Relaxed structures: Al0.875Ga0.125As0.6875P0.3125/AlAs0.125P0.875 on GaAs(001)

Each layer is strained to the substrate's lattice, and an alloy is one quasirandom cell.

A superlattice of the two layers (Al45As19Ga3P29), relaxed in r2SCAN:
96
Lattice="7.9917 0 0 0 7.9917 0 0 0 32.6041" pbc="T T T"
Al 7.977 4.013 0.746
Al 4.041 7.947 0.707
Al 7.947 7.976 0.694
Al 4.009 4.04 0.762
P 2 4.015 2.063
P 5.992 4.013 2.088
As 2.001 7.98 2.059
P 5.991 7.976 2.07
Al 2.004 2.044 3.406
Al 5.986 1.999 3.379
Al 5.958 5.994 3.425
Ga 2.032 5.955 3.455
As 4.001 2.001 4.818
As 7.985 2.003 4.797
P 4.002 5.99 4.806
As 7.982 5.991 4.817
Al 0.003 0.003 6.213
Ga 4 4.049 6.196
Al 7.988 3.994 6.215
Al 3.993 7.94 6.189
As 1.996 4.01 7.627
As 5.997 4.01 7.624
As 1.999 7.977 7.624
As 5.992 7.975 7.621
Al 2.004 1.995 9.024
Al 5.988 2.002 9.017
Al 1.955 5.995 9.068
Al 6.036 5.988 9.06
As 4 2.003 10.438
As 7.988 2.004 10.44
As 4 5.987 10.432
P 7.986 5.986 10.437
Al 0.002 4.045 11.832
Al 7.949 7.94 11.804
Al 4.039 7.987 11.83
Al 3.994 3.999 11.857
P 1.998 4.009 13.176
P 5.995 4.009 13.158
As 1.996 7.979 13.181
P 5.996 7.977 13.181
Al 1.991 2.043 14.528
Al 6.002 2.011 14.473
Al 5.947 5.978 14.515
Ga 2.047 5.95 14.572
As 4.015 2.015 15.908
As 7.973 2.017 15.924
P 4.018 5.974 15.923
As 7.972 5.974 15.905
Al 4.009 4.034 17.318
Al 7.98 4.01 17.348
Al 4.04 7.952 17.264
Al 7.949 7.978 17.293
P 2.002 4.013 18.647
As 2.002 7.976 18.641
P 5.991 7.974 18.649
P 5.991 4.013 18.667
Al 1.965 2.039 19.983
Al 6.026 1.997 19.957
Al 1.997 5.954 20.033
Al 5.995 5.994 20.008
As 4.001 2.002 21.341
P 7.986 2.003 21.327
P 4.002 5.988 21.345
P 7.987 5.989 21.342
Al 0.001 0 22.659
Al 4.001 4.036 22.706
Al 7.986 3.996 22.666
Al 3.995 7.951 22.698
P 1.989 4.002 24.002
P 6.002 4.002 24.001
P 1.989 7.986 24.001
P 6.002 7.986 24
Al 1.998 1.997 25.319
Al 5.994 2.004 25.312
Al 1.991 5.995 25.328
Al 6 5.988 25.32
P 4.001 2.003 26.638
P 7.987 2.004 26.637
P 4.001 5.989 26.642
P 7.986 5.989 26.638
Al 7.951 7.986 27.939
Al 4.037 0.002 27.952
Al 0.001 4.003 27.964
Al 3.995 3.994 27.977
P 1.989 4.002 29.302
P 6.002 4.001 29.284
As 1.99 7.987 29.311
P 6.003 7.987 29.307
Al 6.041 2.012 30.607
Al 5.996 5.979 30.63
Al 1.947 2.043 30.659
Al 1.996 5.95 30.683
As 4.011 2.016 31.984
P 7.973 2.016 32.01
P 4.014 5.975 31.976
P 7.974 5.977 31.984
